Relaxed surfaces of Rb2TeWO6 (P213)

Miller indices refer to the conventional cell with roughly a = 8.8 Å. A slab's termination, or an adsorbate's site, needn't be the most stable one. Unless it was free, the lattice is the bulk crystal's, which may come from another functional.

A (110) slab (48 O, 16 Rb, 8 Te and 8 W atoms), relaxed in r2SCAN with the first 42 atoms held:
80
Lattice="8.6806 0 0 0 12.2763 0 0 0 30.8768" pbc="T T F"
O 6.15 10.849 12.335
O 1.809 4.496 12.404
O 1.924 7.22 12.583
O 2.416 1.321 12.822
O 2.339 10.901 12.876
Rb 4.49 3.069 13.692
Rb 0.136 9.207 13.711
O 3.869 5.845 13.849
Rb 8.544 2.876 13.904
W 2.106 6.047 13.904
Rb 4.191 8.996 13.904
Te 6.235 11.887 13.904
W 2.235 0 13.995
O 8.629 5.812 14.088
O 0.471 0.054 14.197
O 4.392 12.092 14.23
Te 6.786 6.138 14.293
O 6.611 10.523 15.147
O 2.07 4.312 15.22
O 2.001 7.166 15.279
O 6.871 7.707 15.331
O 2.531 1.5 15.546
O 6.342 2.041 15.598
O 6.41 4.895 15.657
O 2.27 10.961 15.73
Te 2.445 3.069 16.584
O 0.051 9.391 16.647
O 4.811 9.153 16.68
O 4.289 3.395 16.789
W 6.575 9.207 16.882
Rb 8.531 0.211 16.973
W 6.446 3.16 16.973
O 8.21 3.362 17.027
Rb 4.204 6.331 16.973
Te 1.895 9.597 16.973
Rb 4.477 0 17.166
Rb 0.15 6.138 17.184
O 6.679 10.583 18.001
O 6.756 7.886 18.055
O 6.265 1.987 18.294
O 6.15 4.711 18.473
O 1.809 10.634 18.542
O 0.075 11.637 8.185
Te 7.096 0.041 8.307
O 7.658 1.65 9.219
O 5.124 2.186 9.636
O 1.816 5.027 9.646
O 5.54 8.879 9.561
O 6.488 11.442 9.9
W 6.556 2.721 10.509
O 8.248 9.3 10.505
Rb 4.135 6.533 10.594
Rb 8.36 6.422 10.716
Rb 3.986 0.031 10.757
Te 1.722 3.593 10.758
O 6.146 4.429 10.778
W 6.545 9.533 10.831
O 8.541 3.298 10.945
Rb 0.435 12.111 10.987
O 6.381 1.841 12.046
O 6.284 8.248 12.066
O 1.944 0.959 18.811
O 2.041 7.366 18.831
O 4.201 5.909 19.932
Rb 4.775 9.372 19.89
W 2.205 11.951 20.046
O 1.806 4.778 20.099
Te 6.062 5.614 20.119
Rb 8.326 9.177 20.12
Rb 4.02 2.785 20.161
Rb 8.475 2.675 20.283
W 2.216 6.486 20.368
O 3.907 12.184 20.372
O 2.147 10.041 20.977
O 6.156 4.18 21.23
O 0.784 7.022 21.241
O 1.2 0.328 21.316
O 3.317 7.557 21.658
Te 2.756 9.166 22.569
O 4.415 9.847 22.691

A (100) slab (48 O, 16 Rb, 8 Te and 8 W atoms), relaxed in r2SCAN:
80
Lattice="8.6806 0 0 0 8.6806 0 0 0 33.7528" pbc="T T F"
O 5.938 5.739 7.083
O 6.287 8.679 7.822
O 8.398 6.583 8.25
W 6.67 6.861 8.179
Te 6.417 1.917 8.277
O 4.656 2.191 8.524
O 6.049 6.509 9.8
O 7.047 1.804 10.028
Rb 0.019 4.438 10.19
Rb 3.968 8.628 10.207
Rb 4.228 4.337 10.309
Rb 0.417 8.595 10.289
O 2.039 2.326 10.543
O 2.006 6.32 10.804
O 4.908 1.713 12.025
O 6.628 3.794 12.09
O 7.031 8.622 12.336
W 6.608 2.048 12.408
Te 1.896 2.402 12.369
O 0.029 2.061 12.461
O 1.85 4.29 12.638
W 2.141 6.4 12.571
O 3.9 6.258 12.715
Te 6.812 6.786 12.736
O 8.629 6.318 12.794
O 1.971 8.166 12.769
O 6.513 2.037 14.174
Rb 4.203 0.141 14.484
Rb 4.504 4.2 14.522
O 6.465 6.917 14.581
Rb 8.532 4.191 14.819
O 2.037 6.128 14.757
Rb 0.128 0.169 14.858
O 2.482 2.343 15.235
O 4.3 6.63 16.397
O 6.348 4.834 16.56
Te 2.466 6.244 16.58
O 6.117 0.074 16.735
O 8.196 6.798 16.707
W 6.43 6.595 16.764
W 2.251 2.255 16.988
O 0.485 2.457 17.045
O 2.564 4.414 17.017
O 2.333 0.494 17.193
Te 6.214 1.903 17.173
O 4.381 2.29 17.356
O 6.199 6.683 18.518
Rb 8.552 4.509 18.895
Rb 0.149 8.532 18.933
O 6.644 1.788 18.995
O 2.216 2.576 19.172
Rb 4.177 8.54 19.231
Rb 4.478 4.481 19.269
O 2.167 6.377 19.579
O 4.78 1.918 21.037
O 0.052 1.978 20.959
Te 1.868 2.446 21.017
O 6.71 3.826 20.984
O 6.831 8.63 21.115
W 6.539 2.06 21.182
W 2.073 6.388 21.344
O 8.651 6.402 21.292
O 1.65 4.282 21.417
Te 6.785 6.742 21.384
O 3.773 6.053 21.727
O 2.053 8.134 21.663
O 6.675 1.979 22.948
O 6.642 6.667 23.21
Rb 4.452 8.677 23.444
Rb 4.713 4.288 23.546
Rb 8.264 4.255 23.464
Rb 8.662 0.097 23.562
O 1.634 6.144 23.725
O 2.632 2.169 23.953
O 4.024 6.531 25.229
O 0.283 2.243 25.503
Te 2.264 6.257 25.475
W 2.01 2.521 25.574
O 2.394 4.338 25.931
O 2.743 1.399 26.669

A (201) slab (72 O, 24 Rb, 12 Te and 12 W atoms), relaxed in r2SCAN with the first 52 atoms held:
120
Lattice="8.6806 0 0 0 19.4105 0 0 0 29.5058" pbc="T T F"
O 6.756 17.529 12.315
Te 2.445 12.494 12.443
O 4.289 12.868 12.534
O 6.611 7.464 12.604
W 2.106 2.825 12.841
W 6.446 12.703 12.783
O 8.21 12.912 12.771
O 3.869 2.616 12.853
O 2.27 8.064 13.019
O 8.629 2.66 13.09
Te 6.786 3.035 13.181
O 2.416 17.41 13.309
Rb 4.49 19.344 13.582
O 6.871 4.851 13.67
Rb 8.531 9.906 13.716
O 6.15 14.649 13.716
O 2.001 4.322 13.792
Rb 8.544 19.228 13.843
Rb 4.477 9.766 13.965
O 2.339 14.869 14.213
O 0.051 6.865 14.385
O 6.265 12.008 14.407
O 4.811 6.649 14.492
O 2.07 1.595 14.637
Te 1.895 7.163 14.63
W 6.575 6.765 14.666
W 2.235 16.528 14.839
O 6.41 2.287 14.868
Te 6.235 16.13 14.876
O 0.471 16.643 15.014
O 1.924 11.285 15.099
O 4.392 16.427 15.121
O 6.679 8.423 15.293
Rb 0.136 13.526 15.541
Rb 4.204 4.065 15.663
O 6.342 18.971 15.714
O 1.809 8.644 15.79
Rb 4.191 13.387 15.79
O 2.531 18.441 15.836
Rb 0.15 3.949 15.924
O 6.756 5.883 16.197
Te 2.445 0.847 16.325
O 4.289 1.222 16.416
O 6.611 15.229 16.487
W 6.446 1.057 16.665
O 8.21 1.266 16.653
O 3.869 10.38 16.735
W 2.106 10.589 16.723
O 2.27 15.828 16.901
O 8.629 10.425 16.972
Te 6.786 10.799 17.063
O 2.416 5.763 17.191
O 5.14 4.611 8.097
O 7.954 4.983 8.448
O 7.581 13.655 8.492
O 2.015 0.581 9.222
W 6.382 5.197 9.16
Te 6.435 14.81 9.279
O 2.449 9.728 9.418
Rb 4.235 2.252 9.63
Rb 8.572 2.268 9.565
Rb 0.149 11.574 9.718
Rb 4.391 11.632 9.707
O 7.59 16.314 9.665
O 6.093 6.937 9.844
O 5.23 17.393 10.055
O 6.61 0.293 10.393
O 2.398 7.165 10.417
O 6.357 4.112 10.562
W 6.816 17.95 10.6
O 0.216 18.273 10.723
Te 1.982 18.928 10.699
O 2.192 13.283 10.798
W 2.196 8.837 10.909
O 6.336 14.037 11.012
Te 6.256 8.472 11.066
O 0.425 8.945 11.088
O 1.907 3.495 11.214
O 4.461 8.755 11.297
Rb 0.287 5.82 11.59
O 6.362 11.214 11.789
Rb 4.076 15.635 11.858
O 1.815 0.846 12.043
Rb 4.072 5.662 11.962
O 2.553 10.654 11.974
Rb 0.31 15.45 11.958
O 6.155 3.036 17.463
Rb 4.65 7.842 17.548
O 6.894 12.639 17.532
Rb 8.412 17.631 17.544
Rb 8.417 7.658 17.648
O 2.022 12.079 17.717
Rb 4.627 17.472 17.916
O 0.12 14.537 18.209
O 6.247 0.387 18.292
O 4.765 14.348 18.418
Te 1.916 14.82 18.44
O 1.996 9.255 18.494
W 6.537 14.456 18.597
O 6.532 10.009 18.708
Te 6.323 4.365 18.806
O 4.556 5.019 18.783
W 2.476 5.343 18.906
O 2.016 19.181 18.944
O 2.27 3.589 19.113
O 6.739 16.128 19.089
O 0.89 5.899 19.45
O 1.753 16.355 19.662
O 3.25 6.979 19.841
Rb 0.05 11.661 19.799
Rb 4.49 11.718 19.788
Rb 4.232 1.614 19.941
Rb 8.575 1.63 19.876
O 6.79 13.564 20.088
Te 2.095 8.483 20.227
O 6.355 3.302 20.284
W 2.042 18.095 20.346
O 3.241 9.637 21.014
O 3.613 18.31 21.058
O 0.799 18.681 21.409

A (211) slab (72 O, 24 Rb, 12 Te and 12 W atoms), relaxed in r2SCAN with the first 55 atoms held:
120
Lattice="12.2763 0 0 0 15.0353 0 0 0 29.1057" pbc="T T F"
O 7.513 9.707 12.256
O 4.817 9.796 12.288
O 2.776 4.695 12.359
Te 0.389 1.094 12.487
Rb 5.927 4.925 12.59
O 9.023 5.308 12.566
Rb 5.945 12.451 12.601
O 8.881 12.65 12.564
W 0.091 8.733 12.659
W 6.138 8.733 12.817
Rb 0 12.451 12.935
O 3.124 13.041 12.927
Rb 0 4.925 12.956
Te 6.138 1.094 13.162
O 1.826 7.638 13.39
O 11.249 7.55 13.368
O 1.753 0.296 13.512
O 7.381 14.799 13.642
O 10.235 14.808 13.552
O 4.569 0.296 13.831
O 7.454 7.337 13.848
O 4.638 7.638 13.955
O 0.293 9.796 14.068
Te 8.818 6.106 14.259
Rb 9.4 2.427 14.373
Rb 9.419 9.937 14.362
W 9.116 13.745 14.431
O 6.464 2.326 14.548
Rb 3.069 2.742 14.484
Te 3.069 6.742 14.484
Rb 3.069 10.283 14.484
W 3.069 13.894 14.484
O 6.322 9.787 14.714
O 12.222 2.538 15.038
O 10.289 12.562 15.046
O 7.78 4.775 15.095
O 7.565 12.349 15.055
O 1.694 13.041 15.215
O 5.056 4.695 15.293
O 4.39 13.041 15.309
O 1.375 4.695 15.8
O 10.955 4.784 15.832
O 8.914 14.719 15.903
Te 6.527 11.118 16.031
O 2.885 0.296 16.11
Rb 12.084 7.439 16.145
O 2.743 7.638 16.108
Rb 12.065 14.949 16.134
W 6.229 3.722 16.203
W 0 3.722 16.361
Rb 6.138 7.439 16.478
O 9.262 8.029 16.471
Rb 6.138 14.949 16.5
Te 0 11.118 16.705
O 7.964 2.627 16.934
O 11.803 12.444 7.77
Rb 0.125 2.024 8.49
Rb 11.861 9.95 8.741
O 1.299 14.391 8.739
O 10.923 14.873 8.698
O 2.307 9.772 9.057
W 12.042 13.56 9.083
O 9.935 3.383 9.281
O 3.361 4.242 9.545
Te 12.178 6.002 9.682
O 7.712 13.029 10.12
O 0.905 12.042 10.228
O 0.734 4.481 10.288
O 10.65 12.816 10.434
O 10.469 5.706 10.477
Te 2.416 10.938 10.458
Rb 9.136 0.394 10.624
Rb 3.136 14.698 10.638
Rb 3.386 7.519 10.69
Te 9.01 11.959 10.824
W 9.528 3.945 10.886
O 0.456 7.29 10.892
Rb 8.939 7.913 10.939
W 2.84 3.519 11.039
O 7.871 3.387 11.063
O 1.52 2.126 11.203
O 0.133 14.809 11.268
O 6.098 7.515 11.529
O 4.212 2.528 11.55
O 11.211 9.617 11.648
O 1.7 9.768 11.765
O 10.53 2.891 11.886
O 5.097 2.537 16.947
O 7.999 10.474 16.971
O 4.153 9.572 17.246
O 10.827 2.352 17.342
O 1.219 9.917 17.38
O 1.345 2.225 17.503
O 6.507 4.819 17.552
O 10.638 10.5 17.698
Te 2.766 1.093 17.768
O 0.176 12.533 17.879
W 9.458 8.97 17.958
Rb 9.396 12.924 18.032
Te 9.189 1.834 18.125
Rb 9.216 5.375 18.117
W 3.153 8.33 18.064
O 12.186 4.628 18.265
O 1.529 7.031 18.313
O 1.849 14.542 18.416
Rb 3.148 11.801 18.48
O 4.345 7.161 18.557
O 10.705 7.999 18.761
O 8.13 8.783 19.066
O 11.162 14.516 19.446
Rb 4.63 4.624 19.49
Te 0.707 5.835 19.495
O 9.188 2.97 19.558
O 2.763 9.185 19.559
W 0.561 14.055 19.779
O 2.015 4.74 20.132
Rb 0.202 9.804 20.166
Rb 11.964 2.522 20.288
O 0.79 12.513 20.588
O 1.066 0.217 20.94
